Relaxed structures: P41212 Ti5Si4(001) on Pm-3m SrTl(111)

3 cells of Ti5Si4(001) on 5 of SrTl(111), with [110] along [1-21]; the film is strained by +4.6% and +0.6% in the plane and −1.1% along its normal. The learned potential PET-MAD placed the film on the substrate, for up to three pairs of terminations. DFT then relaxed up to 6 Å on each side of the interface, with the rest of the substrate held and the rest of the film rigid, and the same atoms of each slab alone.

The interface (48 Si, 25 Sr, 60 Ti and 25 Tl atoms), relaxed in r2SCAN+rVV10:
158
Lattice="0 9.8789 0 -14.2589 -4.9394 0 0 0 35.84" pbc="T T F"
Sr -11.409 -3.285 6.504
Sr -8.557 1.654 6.504
Sr -2.853 1.654 6.504
Sr -5.705 6.594 6.504
Sr -0.002 6.594 6.504
Tl -14.257 -4.93 7.595
Tl -11.406 0.01 7.595
Tl -5.702 0.01 7.595
Tl -8.554 4.949 7.595
Tl -2.85 4.949 7.595
Sr -8.555 -1.643 8.802
Sr -11.407 3.296 8.802
Sr -5.703 3.296 8.802
Sr 0 3.296 8.802
Sr -2.851 8.236 8.802
Tl -11.407 -3.292 9.941
Tl -8.555 1.648 9.941
Tl -2.851 1.648 9.941
Tl -5.703 6.587 9.941
Tl 0.001 6.587 9.941
Sr -11.409 -0.001 11.125
Sr -5.705 -0.001 11.125
Sr -0.001 -0.001 11.125
Sr -8.557 4.939 11.125
Sr -2.853 4.939 11.125
Tl -5.619 3.24 12.244
Tl -11.426 3.321 12.248
Tl -14.225 -1.603 12.276
Tl -2.872 8.169 12.457
Tl -8.619 -1.533 12.651
Sr -2.729 1.588 13.266
Sr -11.391 -3.324 13.429
Sr -14.147 1.641 13.386
Sr -8.588 1.808 13.371
Sr -5.877 6.527 13.423
Tl -5.557 0.055 14.434
Tl -2.866 4.851 14.362
Tl -11.133 -0.048 14.832
Tl -0.275 9.717 14.929
Tl -8.436 5.334 15.534
Sr -5.613 3.253 15.566
Sr -0.111 3.251 15.765
Sr -3.215 7.917 15.906
Sr -11.432 3.569 15.96
Sr -7.924 -1.196 16.485
Tl -3.161 1.468 16.474
Tl -14.185 1.933 16.639
Tl -8.37 2.187 16.603
Tl -11.273 -2.811 16.657
Tl -3.419 5.022 17.552
Ti -11.424 0.213 17.888
Ti -6.627 5.253 18.001
Ti -1.437 0.066 18.071
Ti -4.912 0.265 18.52
Si -5.213 7.4 18.476
Ti -9.636 5.415 18.555
Si -9.97 2.181 18.682
Si -0.36 2.259 18.68
Ti -0.316 5.015 18.69
Si -5.122 3.062 18.837
Si -9.836 -1.822 18.928
Si -0.408 7.868 19.142
Ti -12.272 -2.207 19.405
Ti -7.517 2.761 19.388
Ti -2.83 7.664 19.438
Ti -12.271 2.676 19.539
Ti -2.704 2.666 19.477
Ti -7.48 -2.28 19.611
Si -7.008 0.229 19.994
Si -11.738 5.157 20.023
Si -12.585 0.193 20.196
Si -3.034 0.198 20.158
Si -7.823 5.137 20.221
Si -2.317 5.138 20.174
Ti -9.893 0.211 20.527
Ti -0.328 0.213 20.593
Ti -5.14 5.171 20.555
Ti -5.075 -1.474 20.932
Ti -9.836 3.452 20.927
Ti -0.343 3.451 20.979
Ti -5.069 1.675 21.335
Ti -9.818 -3.276 21.369
Ti -0.333 6.561 21.428
Si -12.67 -3.209 21.715
Si -7.926 1.721 21.694
Si -3.215 6.675 21.745
Si -11.77 1.709 21.919
Si -2.268 1.713 21.907
Si -7.014 6.644 21.952
Ti -7.412 -0.76 22.372
Ti -12.159 4.177 22.392
Ti -12.192 -0.805 22.497
Ti -2.691 -0.798 22.489
Ti -7.447 4.116 22.487
Ti -2.66 4.16 22.454
Si -9.813 -1.214 23.016
Si -5.072 3.708 23.017
Si -0.311 8.65 23.028
Si -5.071 -0.245 23.199
Si -9.822 4.678 23.206
Si -0.313 4.67 23.231
Ti -9.79 1.733 23.597
Ti -0.284 1.733 23.597
Ti -5.037 6.673 23.597
Ti -11.477 -3.217 23.973
Ti -6.724 1.723 23.973
Ti -1.971 6.662 23.973
Ti -13.134 1.72 24.345
Ti -3.628 1.72 24.345
Ti -8.381 6.659 24.345
Si -8.365 -0.257 24.708
Si -13.118 4.682 24.708
Si -3.612 4.682 24.708
Si -13.128 -1.21 24.922
Si -3.622 -1.21 24.922
Si -8.375 3.729 24.922
Ti -10.755 -0.811 25.448
Ti -6.002 4.129 25.448
Ti -1.249 9.068 25.448
Ti -6.039 -0.781 25.503
Ti -10.792 4.158 25.503
Ti -1.286 4.158 25.503
Si -11.183 1.706 26.047
Si -1.677 1.706 26.047
Si -6.43 6.645 26.047
Si -10.232 -3.218 26.205
Si -5.479 1.722 26.205
Si -0.726 6.661 26.205
Ti -13.108 -3.321 26.517
Ti -8.355 1.618 26.517
Ti -3.602 6.558 26.517
Ti -8.357 -1.487 26.955
Ti -13.11 3.453 26.955
Ti -3.604 3.453 26.955
Ti -13.096 0.221 27.476
Ti -3.59 0.221 27.476
Ti -8.343 5.16 27.476
Si -10.371 0.193 27.768
Si -6.336 0.194 27.843
Si -0.865 0.193 27.768
Si -11.089 5.133 27.843
Si -5.618 5.133 27.768
Si -1.583 5.133 27.843
Ti -10.765 2.678 28.431
Ti -1.259 2.678 28.431
Ti -6.012 7.617 28.431
Ti -10.687 -2.225 28.503
Ti -5.934 2.714 28.503
Ti -1.181 7.654 28.503
Si -13.112 -2.063 28.932
Si -8.359 2.876 28.932
Si -3.606 7.816 28.932
Ti -8.372 0.269 29.238
Ti -13.125 5.209 29.238
Ti -3.619 5.209 29.238
Si -8.339 -2.419 29.36
Si -13.092 2.52 29.36
Si -3.586 2.52 29.36

The strained slab of P41212 Ti5Si4(001) alone (48 Si and 60 Ti atoms), relaxed in r2SCAN+rVV10:
108
Lattice="0 9.8789 0 -14.2589 -4.9394 0 0 0 25.6" pbc="T T F"
Ti -11.231 0.213 7.168
Ti -1.724 0.212 7.168
Ti -6.477 5.152 7.168
Si -9.908 2.386 7.585
Si -0.402 2.386 7.585
Si -5.155 7.326 7.585
Ti -4.947 0.269 7.744
Ti -9.7 5.21 7.744
Ti -0.194 5.208 7.744
Si -9.873 -1.957 7.906
Si -5.12 2.982 7.906
Si -0.367 7.921 7.906
Ti -12.308 -2.169 8.468
Ti -7.555 2.771 8.468
Ti -2.803 7.71 8.468
Ti -7.49 -2.247 8.587
Ti -12.243 2.692 8.587
Ti -2.737 2.692 8.587
Si -7.049 0.24 9.115
Si -11.802 5.179 9.115
Si -2.295 5.179 9.115
Si -12.546 0.217 9.292
Si -3.04 0.217 9.291
Si -7.793 5.157 9.291
Ti -9.856 0.223 9.546
Ti -0.35 0.223 9.546
Ti -5.103 5.162 9.546
Ti -5.08 -1.461 10.01
Ti -9.833 3.479 10.01
Ti -0.327 3.478 10.01
Ti -9.81 -3.278 10.45
Ti -5.057 1.661 10.45
Ti -0.304 6.601 10.45
Si -12.687 -3.188 10.775
Si -7.934 1.752 10.775
Si -3.181 6.691 10.775
Si -11.757 1.73 10.992
Si -2.251 1.73 10.992
Si -7.004 6.67 10.992
Ti -7.403 -0.747 11.467
Ti -12.156 4.193 11.467
Ti -2.65 4.193 11.467
Ti -12.185 -0.788 11.579
Ti -2.679 -0.787 11.578
Ti -7.432 4.152 11.578
Si -9.807 -1.213 12.081
Si -5.054 3.726 12.081
Si -0.301 8.666 12.081
Si -5.065 -0.244 12.276
Si -9.818 4.695 12.276
Si -0.312 4.695 12.276
Ti -9.783 1.749 12.66
Ti -0.277 1.749 12.66
Ti -5.03 6.689 12.66
Ti -11.47 -3.201 13.036
Ti -6.717 1.739 13.036
Ti -1.964 6.678 13.036
Ti -13.127 1.736 13.408
Ti -3.621 1.736 13.408
Ti -8.374 6.675 13.408
Si -8.359 -0.241 13.771
Si -13.112 4.698 13.771
Si -3.606 4.698 13.771
Si -13.122 -1.194 13.985
Si -3.616 -1.194 13.985
Si -8.369 3.746 13.985
Ti -10.749 -0.795 14.511
Ti -5.996 4.145 14.511
Ti -1.243 9.084 14.511
Ti -6.033 -0.765 14.566
Ti -10.786 4.174 14.566
Ti -1.28 4.174 14.566
Si -11.177 1.722 15.11
Si -1.671 1.722 15.11
Si -6.424 6.661 15.11
Si -10.226 -3.202 15.269
Si -5.473 1.738 15.269
Si -0.72 6.677 15.269
Ti -13.101 -3.305 15.58
Ti -8.348 1.634 15.58
Ti -3.595 6.574 15.58
Ti -8.351 -1.471 16.018
Ti -13.104 3.469 16.018
Ti -3.598 3.469 16.018
Ti -13.089 0.237 16.539
Ti -3.583 0.237 16.539
Ti -8.336 5.176 16.539
Si -10.365 0.209 16.832
Si -0.859 0.209 16.832
Si -5.612 5.149 16.832
Si -6.33 0.21 16.906
Si -11.083 5.149 16.906
Si -1.577 5.149 16.906
Ti -10.759 2.694 17.494
Ti -1.253 2.694 17.494
Ti -6.006 7.633 17.494
Ti -10.681 -2.209 17.567
Ti -5.928 2.73 17.567
Ti -1.175 7.67 17.567
Si -13.106 -2.047 17.995
Si -8.353 2.892 17.995
Si -3.6 7.832 17.995
Ti -8.365 0.285 18.301
Ti -13.118 5.225 18.301
Ti -3.612 5.225 18.301
Si -8.333 -2.403 18.423
Si -13.086 2.536 18.423
Si -3.58 2.536 18.423

The interface (48 Si, 25 Sr, 60 Ti and 25 Tl atoms), relaxed in r2SCAN+rVV10:
158
Lattice="0 9.8789 0 -14.2589 -4.9394 0 0 0 38.4" pbc="T T F"
Sr -11.409 -3.285 7.652
Sr -8.557 1.654 7.652
Sr -2.853 1.654 7.652
Sr -5.705 6.594 7.652
Sr -0.002 6.594 7.652
Tl -14.257 -4.93 8.744
Tl -11.406 0.01 8.744
Tl -5.702 0.01 8.744
Tl -8.554 4.949 8.744
Tl -2.85 4.949 8.744
Sr -8.555 -1.643 9.95
Sr -11.407 3.296 9.95
Sr -5.703 3.296 9.95
Sr 0 3.296 9.95
Sr -2.851 8.236 9.95
Tl -11.407 -3.292 11.09
Tl -8.555 1.648 11.09
Tl -2.851 1.648 11.09
Tl -5.703 6.587 11.09
Tl 0.001 6.587 11.09
Sr -11.409 -0.001 12.273
Sr -5.705 -0.001 12.273
Sr -0.001 -0.001 12.273
Sr -8.557 4.939 12.273
Sr -2.853 4.939 12.273
Tl -14.24 -1.717 13.374
Tl -5.757 3.211 13.448
Tl -8.502 -1.737 13.526
Tl -2.776 8.318 13.458
Tl -11.487 3.479 13.588
Sr -8.846 1.535 14.646
Sr -5.494 6.474 14.612
Sr -2.783 1.972 14.702
Sr -11.451 -2.932 14.819
Sr -14.192 1.278 14.846
Tl -14.246 -4.926 15.5
Tl -5.468 0.068 15.469
Tl -8.74 5.035 15.516
Sr -2.567 8.311 16.729
Sr -6.253 3.197 16.767
Sr -7.84 -1.62 16.95
Tl -11.311 -0.125 17.009
Sr -11.696 3.525 16.959
Tl -2.947 4.676 17.203
Sr -0.204 2.441 17.89
Tl -14.257 1.148 18.313
Tl -9.183 1.802 18.275
Tl -5.034 6.827 18.339
Tl -4.763 0.784 18.511
Tl -9.564 5.776 18.506
Ti -0.081 8.875 19.518
Si -12.314 -0.964 19.557
Ti -9.618 -1.007 19.59
Si -2.773 -0.915 19.611
Ti -4.753 3.907 19.611
Si -7.452 3.97 19.56
Si -6.958 -0.99 19.955
Si -11.711 3.992 19.968
Si -2.137 3.966 19.959
Ti -11.885 -3.392 20.32
Ti -11.909 1.503 20.347
Ti -7.092 1.508 20.324
Ti -2.391 6.497 20.266
Ti -7.2 6.411 20.381
Ti -2.44 1.512 20.475
Si -0.039 1.074 20.991
Si -9.537 1.042 21.084
Si -4.807 5.971 21.09
Si -9.567 -2.978 21.212
Si -4.801 1.967 21.245
Si -0.052 6.934 21.173
Ti -4.815 -0.893 21.516
Ti -9.541 4.044 21.477
Ti -0.043 4.056 21.479
Ti -11.197 -0.924 21.877
Ti -6.446 4.001 21.91
Ti -1.69 8.959 21.906
Ti -3.406 4.006 22.349
Ti -8.17 -0.98 22.356
Ti -12.927 4.017 22.355
Si -12.845 -2.878 22.636
Si -3.328 7.006 22.64
Si -8.086 2.072 22.652
Si -12.85 1.07 22.801
Si -8.104 5.997 22.838
Si -3.355 1.064 22.875
Ti -10.489 1.499 23.395
Ti -0.979 1.501 23.372
Ti -5.733 6.429 23.401
Ti -10.526 -3.413 23.49
Ti -5.78 1.516 23.503
Ti -1.008 6.473 23.472
Si -6.132 -0.944 23.945
Si -10.879 4.005 23.938
Si -1.37 4.009 23.941
Si -10.027 -0.932 24.165
Si -5.262 4.002 24.174
Si -0.512 8.951 24.171
Ti -3.335 -0.969 24.493
Ti -12.843 -0.947 24.475
Ti -8.091 3.985 24.494
Ti -12.853 -4.146 24.917
Ti -8.1 0.793 24.917
Ti -3.347 5.733 24.917
Ti -8.063 -2.396 25.312
Ti -12.816 2.543 25.312
Ti -3.31 2.543 25.312
Si -10.003 2.515 25.674
Si -0.497 2.515 25.674
Si -5.25 7.455 25.674
Si -10.891 -2.422 25.88
Si -6.138 2.518 25.88
Si -1.385 7.457 25.88
Ti -5.773 0.06 26.331
Ti -10.526 5 26.331
Ti -1.02 5 26.331
Ti -10.48 0.095 26.434
Ti -0.974 0.095 26.434
Ti -5.727 5.034 26.434
Si -12.851 0.513 26.975
Si -3.345 0.513 26.975
Si -8.098 5.452 26.975
Si -8.084 -0.48 27.173
Si -12.837 4.459 27.173
Si -3.331 4.459 27.173
Ti -12.902 -2.43 27.518
Ti -8.149 2.509 27.518
Ti -3.396 7.449 27.518
Ti -11.2 2.506 27.921
Ti -1.694 2.506 27.921
Ti -6.447 7.445 27.921
Ti -9.527 -2.484 28.36
Ti -4.774 2.456 28.36
Ti -0.021 7.395 28.36
Si -4.832 -0.368 28.648
Si -9.585 4.571 28.648
Si -0.079 4.571 28.648
Si -9.557 0.529 28.785
Si -0.051 0.529 28.785
Si -4.804 5.469 28.785
Ti -11.93 -0.015 29.403
Ti -2.424 -0.015 29.403
Ti -7.177 4.925 29.403
Ti -7.151 -0.064 29.518
Ti -11.904 4.875 29.518
Ti -2.398 4.875 29.518
Si -11.63 -2.508 29.984
Si -6.877 2.431 29.984
Si -2.124 7.371 29.984
Ti -9.508 2.635 30.2
Ti -0.002 2.635 30.2
Ti -4.755 7.575 30.2
Si -7.502 -2.545 30.303
Si -12.255 2.394 30.303
Si -2.749 2.394 30.303
Ti -4.832 0.967 30.774
Ti -9.585 5.907 30.774
Ti -0.079 5.907 30.774

The strained slab of P41212 Ti5Si4(001) alone (48 Si and 60 Ti atoms), relaxed in r2SCAN+rVV10:
108
Lattice="0 9.8789 0 -14.2589 -4.9394 0 0 0 25.6" pbc="T T F"
Si -12.165 -0.951 7.129
Si -7.412 3.988 7.129
Si -2.659 8.928 7.129
Ti -9.542 -0.98 7.283
Ti -4.789 3.96 7.283
Ti -0.036 8.899 7.283
Si -6.979 -0.964 7.576
Si -11.732 3.975 7.576
Si -2.226 3.975 7.576
Ti -11.885 -3.373 7.946
Ti -7.132 1.567 7.946
Ti -2.379 6.506 7.947
Ti -11.921 1.458 8.017
Ti -2.415 1.458 8.017
Ti -7.168 6.397 8.017
Si -9.541 1.1 8.676
Si -0.035 1.101 8.676
Si -4.788 6.04 8.676
Si -9.554 -3.036 8.764
Si -4.801 1.904 8.764
Si -0.048 6.843 8.764
Ti -4.754 -0.921 9.016
Ti -9.507 4.019 9.016
Ti -0.001 4.019 9.016
Ti -11.167 -0.941 9.545
Ti -6.414 3.999 9.545
Ti -1.661 8.938 9.545
Ti -8.188 -0.987 10.01
Ti -12.941 3.954 10.01
Ti -3.435 3.953 10.01
Si -12.831 -2.883 10.287
Si -8.078 2.056 10.287
Si -3.325 6.996 10.287
Si -12.85 1.037 10.441
Si -3.344 1.037 10.441
Si -8.097 5.976 10.441
Ti -10.481 1.47 11.041
Ti -0.975 1.47 11.041
Ti -5.728 6.41 11.041
Ti -10.511 -3.431 11.113
Ti -5.758 1.508 11.113
Ti -1.005 6.447 11.113
Si -6.111 -0.956 11.55
Si -10.864 3.983 11.55
Si -1.358 3.983 11.55
Si -10.019 -0.953 11.804
Si -5.266 3.986 11.804
Si -0.513 8.926 11.804
Ti -12.825 -0.96 12.13
Ti -3.319 -0.959 12.13
Ti -8.072 3.98 12.13
Ti -12.845 -4.167 12.546
Ti -8.092 0.772 12.546
Ti -3.339 5.712 12.546
Ti -8.055 -2.417 12.941
Ti -12.808 2.522 12.941
Ti -3.302 2.522 12.941
Si -9.995 2.495 13.303
Si -0.489 2.495 13.303
Si -5.242 7.434 13.303
Si -10.883 -2.442 13.51
Si -6.13 2.497 13.51
Si -1.377 7.436 13.51
Ti -5.764 0.04 13.96
Ti -10.518 4.979 13.96
Ti -1.012 4.979 13.96
Ti -10.472 0.074 14.063
Ti -0.966 0.074 14.063
Ti -5.719 5.013 14.063
Si -12.842 0.492 14.604
Si -3.337 0.492 14.604
Si -8.089 5.431 14.604
Si -8.076 -0.501 14.803
Si -12.829 4.438 14.803
Si -3.323 4.438 14.803
Ti -12.894 -2.451 15.147
Ti -8.141 2.488 15.147
Ti -3.388 7.428 15.147
Ti -11.192 2.485 15.55
Ti -1.686 2.485 15.55
Ti -6.439 7.424 15.55
Ti -9.519 -2.505 15.989
Ti -4.766 2.435 15.989
Ti -0.013 7.374 15.989
Si -4.824 -0.389 16.278
Si -9.577 4.55 16.278
Si -0.071 4.55 16.278
Si -9.549 0.508 16.415
Si -0.043 0.508 16.415
Si -4.796 5.448 16.415
Ti -11.921 -0.035 17.032
Ti -2.416 -0.035 17.032
Ti -7.169 4.904 17.032
Ti -7.143 -0.085 17.147
Ti -11.896 4.855 17.147
Ti -2.39 4.855 17.147
Si -11.622 -2.529 17.613
Si -6.869 2.41 17.613
Si -2.116 7.35 17.613
Ti -14.253 -2.325 17.83
Ti -9.5 2.614 17.83
Ti -4.747 7.554 17.83
Si -7.494 -2.566 17.932
Si -12.247 2.373 17.932
Si -2.741 2.373 17.932
Ti -4.824 0.946 18.403
Ti -9.577 5.886 18.403
Ti -0.071 5.886 18.403

The interface (48 Si, 25 Sr, 60 Ti and 25 Tl atoms), relaxed in r2SCAN+rVV10:
158
Lattice="0 9.8789 0 -14.2589 -4.9394 0 0 0 35.84" pbc="T T F"
Sr -11.409 -3.285 6.523
Sr -8.557 1.654 6.523
Sr -2.853 1.654 6.523
Sr -5.705 6.594 6.523
Sr -0.002 6.594 6.523
Tl -14.257 -4.93 7.615
Tl -11.406 0.01 7.615
Tl -5.702 0.01 7.615
Tl -8.554 4.949 7.615
Tl -2.85 4.949 7.615
Sr -8.555 -1.643 8.822
Sr -11.407 3.296 8.822
Sr -5.703 3.296 8.822
Sr 0 3.296 8.822
Sr -2.851 8.236 8.822
Tl -11.407 -3.292 9.961
Tl -8.555 1.648 9.961
Tl -2.851 1.648 9.961
Tl -5.703 6.587 9.961
Tl 0.001 6.587 9.961
Sr -11.409 -0.001 11.145
Sr -5.705 -0.001 11.145
Sr -0.001 -0.001 11.145
Sr -8.557 4.939 11.145
Sr -2.853 4.939 11.145
Tl -8.493 -1.733 12.305
Tl -0.072 3.179 12.336
Tl -11.473 3.355 12.256
Tl -5.735 3.256 12.392
Tl -2.793 8.53 12.464
Sr -11.415 -3.042 13.412
Sr -8.714 1.572 13.416
Sr -5.42 6.556 13.593
Sr -0.112 6.268 13.659
Sr -2.826 2.114 14.029
Tl -14.234 -4.78 14.284
Tl -5.569 0.107 14.436
Tl -8.75 5.115 14.362
Tl -11.337 -0.061 15.229
Sr -11.703 3.468 15.5
Sr -8.245 -1.696 15.656
Sr -6.406 3.356 15.731
Tl -3.208 4.888 15.836
Sr -2.367 8.545 15.81
Sr -13.666 -2.369 16.52
Tl -9.083 1.984 16.985
Tl -4.852 7.279 17.041
Tl -10.465 -3.61 17.2
Tl -0.286 6.214 17.207
Tl -4.71 1.136 17.282
Si -6.884 5.79 17.679
Si -1.901 1.137 17.751
Si -11.609 1.21 17.803
Ti -2.004 3.936 18.392
Ti -6.679 -0.868 18.503
Ti -9.818 -0.818 18.497
Ti -0.156 9.055 18.512
Ti -11.426 3.923 18.581
Ti -4.854 4.15 18.563
Ti -3.306 -0.752 19.191
Ti -8.152 4.181 19.155
Si -3.338 6.062 19.224
Si -12.859 -3.91 19.284
Si -8.197 -2.825 19.284
Ti -12.819 -0.571 19.258
Si -8.133 1.029 19.332
Si -3.374 2.03 19.612
Si -12.938 2.098 19.614
Ti -5.808 1.66 20.022
Ti -10.535 -3.272 20.078
Ti -10.479 1.625 20.15
Ti -0.936 1.63 20.105
Ti -5.752 6.578 20.056
Ti -1.067 6.633 20.075
Si -5.354 -0.859 20.699
Si -10.099 4.089 20.74
Si -0.65 4.102 20.66
Si -10.891 -0.863 20.824
Si -6.178 4.093 20.775
Si -1.383 9.041 20.802
Ti -8.141 -0.904 21.185
Ti -12.883 4.101 21.216
Ti -3.409 4.105 21.169
Ti -12.886 -2.53 21.534
Ti -3.383 7.34 21.54
Ti -8.132 2.394 21.553
Ti -12.91 0.635 21.962
Ti -3.39 0.631 21.969
Ti -8.143 5.569 21.975
Si -6.243 0.67 22.347
Si -10.995 5.616 22.37
Si -1.502 5.612 22.356
Si -10.061 0.652 22.544
Si -0.561 0.667 22.541
Si -5.321 5.605 22.512
Ti -5.71 -1.819 23.041
Ti -0.956 3.124 23.033
Ti -10.489 -1.858 23.107
Ti -10.459 3.112 23.06
Ti -5.742 3.09 23.091
Ti -0.985 8.026 23.1
Si -8.113 -2.278 23.652
Si -12.866 2.662 23.652
Si -3.36 2.662 23.652
Si -12.886 -1.303 23.836
Si -8.133 3.637 23.836
Si -3.38 8.576 23.836
Ti -12.837 -4.257 24.217
Ti -8.084 0.682 24.217
Ti -3.331 5.622 24.217
Ti -5.011 0.668 24.586
Ti -9.764 5.608 24.586
Ti -0.258 5.608 24.586
Ti -11.44 0.682 24.969
Ti -1.934 0.682 24.969
Ti -6.687 5.621 24.969
Si -6.656 -1.323 25.342
Si -11.409 3.616 25.342
Si -1.903 3.616 25.342
Si -11.415 -2.25 25.514
Si -6.662 2.689 25.514
Si -1.909 7.629 25.514
Ti -9.034 -1.856 26.089
Ti -13.787 3.083 26.089
Ti -4.281 3.083 26.089
Ti -13.842 -1.817 26.158
Ti -9.089 3.122 26.158
Ti -4.336 8.062 26.158
Si -14.227 -4.285 26.671
Si -9.474 0.654 26.671
Si -4.721 5.593 26.671
Si -13.29 0.667 26.843
Si -3.784 0.667 26.843
Si -8.537 5.606 26.843
Ti -6.645 0.598 27.086
Ti -11.398 5.538 27.086
Ti -1.892 5.538 27.086
Ti -11.395 2.361 27.629
Ti -1.889 2.361 27.629
Ti -6.642 7.3 27.629
Ti -11.364 -0.88 27.877
Ti -6.611 4.059 27.877
Ti -1.858 8.998 27.877
Si -8.558 -0.791 28.444
Si -13.311 4.149 28.444
Si -3.805 4.149 28.444
Si -14.254 -0.784 28.541
Si -4.748 -0.784 28.541
Si -9.502 4.155 28.541
Ti -13.78 -3.231 28.983
Ti -9.027 1.708 28.983
Ti -4.274 6.648 28.983
Ti -13.762 1.743 29.062
Ti -4.256 1.743 29.062
Ti -9.009 6.683 29.062
Si -11.399 -3.011 29.342
Si -6.646 1.928 29.342
Si -1.893 6.868 29.342

The strained slab of P41212 Ti5Si4(001) alone (48 Si and 60 Ti atoms), relaxed in r2SCAN+rVV10:
108
Lattice="0 9.8789 0 -14.2589 -4.9394 0 0 0 25.6" pbc="T T F"
Si -11.425 1.372 7.059
Si -1.919 1.371 7.059
Si -6.672 6.311 7.059
Ti -6.802 -0.951 7.739
Ti -11.555 3.989 7.739
Ti -2.049 3.989 7.739
Ti -9.771 -0.766 7.785
Ti -5.018 4.173 7.785
Ti -0.265 9.113 7.785
Si -12.931 -3.837 8.432
Si -8.178 1.103 8.432
Si -3.425 6.042 8.432
Ti -12.722 -0.563 8.46
Ti -3.216 -0.563 8.46
Ti -7.969 4.377 8.46
Si -8.249 -2.856 8.696
Si -13.002 2.083 8.696
Si -3.496 2.083 8.697
Ti -10.62 -3.248 9.277
Ti -5.867 1.692 9.277
Ti -1.114 6.631 9.277
Ti -10.529 1.671 9.435
Ti -1.023 1.671 9.435
Ti -5.776 6.61 9.435
Si -5.354 -0.807 9.862
Si -10.106 4.132 9.862
Si -0.6 4.132 9.862
Si -10.877 -0.835 10.067
Si -6.123 4.104 10.067
Si -1.371 9.043 10.067
Ti -8.135 -0.854 10.405
Ti -12.888 4.085 10.405
Ti -3.382 4.085 10.405
Ti -12.889 -2.508 10.757
Ti -8.136 2.432 10.757
Ti -3.383 7.371 10.757
Ti -12.902 0.653 11.202
Ti -3.396 0.653 11.202
Ti -8.149 5.593 11.202
Si -6.243 0.693 11.572
Si -10.996 5.632 11.572
Si -1.49 5.632 11.572
Si -10.049 0.672 11.797
Si -0.543 0.672 11.797
Si -5.296 5.611 11.797
Ti -5.701 -1.798 12.248
Ti -10.454 3.141 12.248
Ti -0.948 3.141 12.248
Ti -10.479 -1.848 12.338
Ti -5.726 3.092 12.338
Ti -0.973 8.031 12.338
Si -8.1 -2.262 12.88
Si -12.853 2.677 12.88
Si -3.347 2.677 12.88
Si -12.873 -1.287 13.064
Si -8.12 3.652 13.064
Si -3.367 8.592 13.064
Ti -12.824 -4.242 13.445
Ti -8.071 0.698 13.445
Ti -3.318 5.637 13.445
Ti -4.998 0.684 13.814
Ti -9.751 5.624 13.814
Ti -0.245 5.623 13.814
Ti -11.427 0.697 14.197
Ti -1.921 0.698 14.197
Ti -6.674 5.637 14.197
Si -6.643 -1.308 14.57
Si -11.396 3.632 14.57
Si -1.89 3.632 14.57
Si -11.402 -2.234 14.742
Si -6.649 2.705 14.742
Si -1.896 7.645 14.742
Ti -9.021 -1.841 15.317
Ti -13.774 3.099 15.317
Ti -4.268 3.099 15.317
Ti -13.828 -1.802 15.386
Ti -9.075 3.138 15.386
Ti -4.322 8.077 15.386
Si -14.214 -4.27 15.899
Si -9.461 0.669 15.899
Si -4.708 5.609 15.899
Si -13.277 0.682 16.071
Si -3.771 0.682 16.071
Si -8.524 5.622 16.071
Ti -6.632 0.614 16.314
Ti -11.385 5.554 16.314
Ti -1.879 5.553 16.314
Ti -11.382 2.377 16.857
Ti -1.876 2.377 16.857
Ti -6.629 7.316 16.857
Ti -11.351 -0.865 17.105
Ti -6.598 4.075 17.105
Ti -1.845 9.014 17.105
Si -8.545 -0.775 17.672
Si -13.298 4.164 17.672
Si -3.792 4.164 17.672
Si -14.241 -0.769 17.769
Si -4.735 -0.769 17.769
Si -9.488 4.171 17.769
Ti -13.767 -3.216 18.211
Ti -9.014 1.724 18.211
Ti -4.261 6.663 18.211
Ti -13.749 1.759 18.29
Ti -4.243 1.759 18.29
Ti -8.996 6.698 18.29
Si -11.385 -2.996 18.57
Si -6.632 1.944 18.57
Si -1.88 6.883 18.57
